Relaxed point defects in TlB3O5 (C2/c)

Each is one defect in a periodic cell, named by the atoms that it adds and removes. Nearby atoms may have rearranged, and its site needn't be the most stable one. Unless it was free, the lattice is the bulk crystal's, which may come from another functional.

N in place of one O atom (B36NO59Tl12, charge -1), loosely relaxed in r2SCAN:
108
Lattice="-9.9908 0 -0.034 -2.8724 -4.4247 -8.878 -2.123 -8.8493 8.861" pbc="T T T"
B -3.737 -4.757 -8.299
O -12.279 -4.306 -8.045
O -4.716 -3.889 -7.728
O -10.193 -3.553 -7.158
B -11.35 -4.351 -6.838
O -10.924 -5.752 -6.685
O -5.878 -5.734 -6.696
B -5.433 -4.335 -6.545
O -6.606 -3.555 -6.208
B -11.766 -6.634 -6.069
O -12.079 -3.902 -5.65
O -12.836 -6.16 -5.339
O -4.512 -4.309 -5.342
B -3.063 -4.763 -5.042
Tl -7.943 -5.734 -4.886
B -9.799 -8.512 -3.883
Tl -4.884 -7.58 -3.94
B -4.816 -4.083 -3.879
Tl -9.879 -3.102 -3.898
O -8.363 -8.981 -3.568
O -10.014 -7.116 -3.596
O -3.365 -4.526 -3.581
O -5.051 -2.687 -3.622
O -10.782 -9.375 -3.319
O -5.787 -4.955 -3.313
B -11.095 -6.646 -2.883
B -6.1 -2.221 -2.859
O -11.259 -5.298 -2.77
O -6.266 -9.724 -2.701
B -7.44 -8.942 -2.367
B -2.433 -4.508 -2.383
O -11.945 -7.532 -2.282
O -6.941 -3.117 -2.256
O -6.987 -7.543 -2.223
O -1.967 -3.108 -2.249
B -11.501 -8.93 -2.131
B -6.485 -4.523 -2.098
O -12.662 -9.721 -1.797
O -7.679 -5.304 -1.8
B -12.817 -11.066 -1.655
B -2.832 -2.219 -1.666
B -7.835 -6.647 -1.623
O -8.154 -9.381 -1.182
O -3.118 -4.944 -1.189
O -3.918 -2.686 -0.986
O -13.885 -11.537 -0.924
O -10.578 -8.959 -0.919
O -8.899 -7.114 -0.887
O -5.581 -4.578 -0.926
Tl -9.143 -12.021 -0.565
B -9.128 -8.509 -0.615
B -4.115 -4.085 -0.558
Tl -4.096 -7.404 -0.548
Tl -8.941 -3.071 -0.501
Tl -5.958 -10.17 0.478
B -10.878 -9.185 0.547
Tl -11.023 -5.668 0.459
B -5.816 -4.751 0.603
Tl -5.659 -1.617 0.713
O -11.102 -10.583 0.822
O -9.426 -8.743 0.844
O -6.121 -6.176 0.84
N -4.432 -4.233 0.893
O -1.077 -1.725 0.868
O -11.846 -8.321 1.123
O -6.925 -3.936 1.119
B -12.167 -11.061 1.56
B -7.163 -6.639 1.589
B -2.128 -2.205 1.616
O -7.33 -7.991 1.714
O -2.264 -3.54 1.804
B -8.496 -8.77 2.043
B -3.515 -4.302 2.056
O -13.013 -10.159 2.155
O -8.049 -10.169 2.191
O -7.995 -5.763 2.243
B -12.564 -8.757 2.304
O -3.002 -5.729 2.266
B -7.569 -4.349 2.339
O -3.735 -7.968 2.679
O -8.734 -3.562 2.703
B -8.893 -11.06 2.795
B -3.871 -6.613 2.827
O -9.21 -8.33 3.23
O -4.152 -3.887 3.349
O -9.959 -10.588 3.531
O -11.633 -8.738 3.512
O -4.953 -6.148 3.548
O -6.609 -4.287 3.531
B -10.183 -9.191 3.807
Tl -10.144 -5.749 3.808
B -5.154 -4.752 3.846
Tl -5.104 -10.169 3.865
Tl -7.008 -7.504 4.906
B -11.922 -8.504 4.977
O -10.472 -8.949 5.265
O -2.164 -7.11 5.291
O -2.902 -9.37 5.585
B -3.233 -6.644 6.024
O -8.385 -9.724 6.135
B -9.544 -8.937 6.484
O -9.09 -7.536 6.634
O -4.082 -7.536 6.619
B -3.625 -8.931 6.77
O -4.79 -9.719 7.082
O -10.274 -9.373 7.649
O -2.704 -8.952 7.975
B -11.233 -8.51 8.23

N in place of one O atom (B36NO59Tl12, charge +1), loosely relaxed in r2SCAN:
108
Lattice="-9.9908 0 -0.034 -2.8724 -4.4247 -8.878 -2.123 -8.8493 8.861" pbc="T T T"
B -3.744 -4.75 -8.286
O -12.286 -4.294 -8.036
O -4.718 -3.884 -7.712
B -11.364 -4.324 -6.833
O -10.909 -5.725 -6.684
O -5.879 -5.722 -6.677
B -5.436 -4.324 -6.526
O -6.608 -3.546 -6.189
B -11.752 -6.616 -6.074
O -12.074 -3.883 -5.643
O -12.818 -6.152 -5.336
O -4.503 -4.301 -5.321
Tl -7.99 -5.69 -4.981
B -3.052 -4.755 -5.037
B -9.806 -8.503 -3.867
Tl -4.877 -7.54 -3.917
B -4.802 -4.074 -3.86
Tl -9.876 -3.08 -3.896
O -8.36 -8.973 -3.579
O -10.017 -7.111 -3.59
O -3.351 -4.518 -3.571
O -5.028 -2.682 -3.577
O -10.786 -9.377 -3.316
O -5.776 -4.955 -3.291
B -11.095 -6.642 -2.871
B -6.105 -2.214 -2.862
O -6.257 -9.721 -2.709
O -11.255 -5.296 -2.731
B -7.425 -8.934 -2.377
B -2.426 -4.503 -2.374
O -11.948 -7.533 -2.275
O -6.966 -3.115 -2.283
O -6.987 -7.534 -2.237
O -1.971 -3.114 -2.183
B -11.494 -8.93 -2.123
B -6.511 -4.508 -2.117
O -12.659 -9.718 -1.792
O -7.672 -5.293 -1.783
B -12.825 -11.065 -1.655
O -2.663 -0.872 -1.731
B -7.829 -6.64 -1.631
B -2.819 -2.215 -1.59
O -8.144 -9.367 -1.19
O -3.173 -4.968 -1.205
O -13.893 -11.529 -0.919
O -10.57 -8.954 -0.917
O -8.89 -7.105 -0.885
O -5.586 -4.514 -0.904
O -3.895 -2.683 -0.857
Tl -9.029 -11.91 -0.576
B -9.119 -8.502 -0.617
Tl -4.045 -7.585 -0.568
B -4.121 -4.081 -0.605
Tl -8.998 -3.066 -0.534
Tl -10.937 -5.735 0.439
Tl -5.957 -10.178 0.531
B -10.874 -9.18 0.548
Tl -5.928 -1.239 0.517
B -5.869 -4.813 0.561
O -11.097 -10.574 0.819
O -9.429 -8.732 0.843
O -6.161 -6.201 0.771
N -4.411 -4.373 0.897
O -1.081 -1.722 0.874
O -11.845 -8.305 1.123
O -6.809 -3.896 1.157
B -12.164 -11.04 1.552
B -7.194 -6.636 1.569
B -2.142 -2.184 1.619
O -12.32 -12.387 1.698
O -7.351 -7.975 1.734
O -2.292 -3.527 1.793
O -13.019 -10.147 2.144
B -8.514 -8.763 2.054
B -3.474 -4.299 2.108
O -8.058 -10.156 2.208
O -8.006 -5.724 2.194
O -3.027 -5.715 2.235
B -12.56 -8.755 2.308
B -7.546 -4.333 2.352
O -3.735 -7.956 2.667
O -8.709 -3.539 2.661
B -8.904 -11.051 2.808
B -3.905 -6.621 2.815
O -9.226 -8.315 3.242
O -4.184 -3.865 3.308
O -9.976 -10.587 3.538
O -11.643 -8.736 3.519
O -4.975 -6.136 3.519
O -6.619 -4.288 3.54
B -10.194 -9.191 3.811
Tl -10.114 -5.748 3.827
B -5.184 -4.749 3.841
Tl -5.112 -10.17 3.887
Tl -7.008 -7.543 4.95
B -11.94 -8.507 4.985
O -10.492 -8.965 5.275
O -2.163 -7.108 5.286
O -2.92 -9.376 5.592
B -3.225 -6.642 6.031
O -8.394 -9.72 6.143
B -9.56 -8.93 6.473
O -9.109 -7.531 6.617
O -4.074 -7.535 6.633
B -3.623 -8.934 6.786
O -10.265 -9.371 7.67
O -2.695 -8.958 7.988
B -11.24 -8.498 8.238

N in place of one O atom (B36NO59Tl12, atomic moments summing to 0.7 μB), loosely relaxed in r2SCAN:
108
Lattice="-9.9908 0 -0.034 -2.8724 -4.4247 -8.878 -2.123 -8.8493 8.861" pbc="T T T"
B -3.743 -4.757 -8.295
O -12.286 -4.297 -8.048
O -4.72 -3.89 -7.727
B -11.364 -4.332 -6.843
O -10.913 -5.731 -6.695
O -5.887 -5.729 -6.698
B -5.439 -4.333 -6.543
O -6.608 -3.551 -6.205
B -11.751 -6.625 -6.082
O -12.075 -3.891 -5.656
O -12.818 -6.156 -5.348
O -4.51 -4.314 -5.338
Tl -7.971 -5.738 -4.981
B -3.055 -4.759 -5.049
B -9.793 -8.51 -3.875
Tl -4.858 -7.54 -3.895
B -4.808 -4.082 -3.875
Tl -9.871 -3.109 -3.932
O -8.352 -8.983 -3.575
O -10.007 -7.116 -3.591
O -3.354 -4.525 -3.588
O -5.033 -2.686 -3.601
O -10.773 -9.378 -3.317
O -5.778 -4.954 -3.303
B -11.088 -6.647 -2.879
B -6.102 -2.222 -2.867
O -11.254 -5.301 -2.755
O -6.257 -9.73 -2.703
B -7.423 -8.94 -2.375
B -2.43 -4.515 -2.385
O -11.94 -7.538 -2.282
O -6.951 -3.115 -2.269
O -6.975 -7.542 -2.231
O -1.974 -3.12 -2.211
B -11.487 -8.935 -2.13
B -6.495 -4.513 -2.114
O -12.653 -9.723 -1.797
O -7.664 -5.303 -1.789
B -12.819 -11.069 -1.661
O -2.663 -0.882 -1.746
B -7.822 -6.648 -1.631
B -2.822 -2.228 -1.608
O -8.141 -9.379 -1.188
O -3.143 -4.979 -1.208
O -13.891 -11.535 -0.931
O -10.566 -8.956 -0.919
O -8.887 -7.113 -0.89
O -5.576 -4.538 -0.912
O -3.894 -2.694 -0.878
Tl -9.046 -11.939 -0.585
B -9.114 -8.508 -0.62
Tl -4.046 -7.557 -0.558
B -4.106 -4.101 -0.623
Tl -9.02 -3.094 -0.556
Tl -5.948 -10.182 0.517
B -10.868 -9.184 0.545
Tl -10.941 -5.751 0.463
Tl -5.961 -1.301 0.508
B -5.87 -4.792 0.563
O -11.094 -10.58 0.817
O -9.42 -8.739 0.84
O -6.137 -6.193 0.791
N -4.395 -4.358 0.882
O -1.079 -1.727 0.873
O -11.841 -8.319 1.123
O -6.837 -3.899 1.139
B -12.161 -11.049 1.548
B -7.173 -6.638 1.574
B -2.139 -2.195 1.616
O -12.318 -12.395 1.688
O -7.335 -7.982 1.722
O -2.273 -3.536 1.803
B -8.5 -8.766 2.049
O -13.014 -10.158 2.145
B -3.459 -4.322 2.107
O -8.049 -10.163 2.197
O -7.986 -5.737 2.211
O -3.014 -5.738 2.238
B -12.559 -8.763 2.306
B -7.538 -4.333 2.338
O -3.735 -7.974 2.672
O -8.707 -3.548 2.672
B -8.895 -11.056 2.797
B -3.886 -6.63 2.819
O -9.217 -8.327 3.235
O -4.159 -3.89 3.315
O -9.964 -10.591 3.53
O -11.638 -8.746 3.514
O -4.96 -6.146 3.527
O -6.607 -4.29 3.536
B -10.187 -9.195 3.806
Tl -10.117 -5.737 3.839
B -5.165 -4.753 3.841
Tl -5.11 -10.171 3.88
Tl -7.017 -7.523 4.921
B -11.936 -8.517 4.978
O -10.485 -8.967 5.27
O -2.165 -7.12 5.284
O -2.916 -9.385 5.586
B -3.226 -6.651 6.026
O -8.389 -9.725 6.134
B -9.551 -8.934 6.469
O -9.098 -7.536 6.617
O -4.075 -7.543 6.625
B -3.623 -8.941 6.777
O -10.263 -9.376 7.658
O -2.694 -8.966 7.978
B -11.236 -8.505 8.227
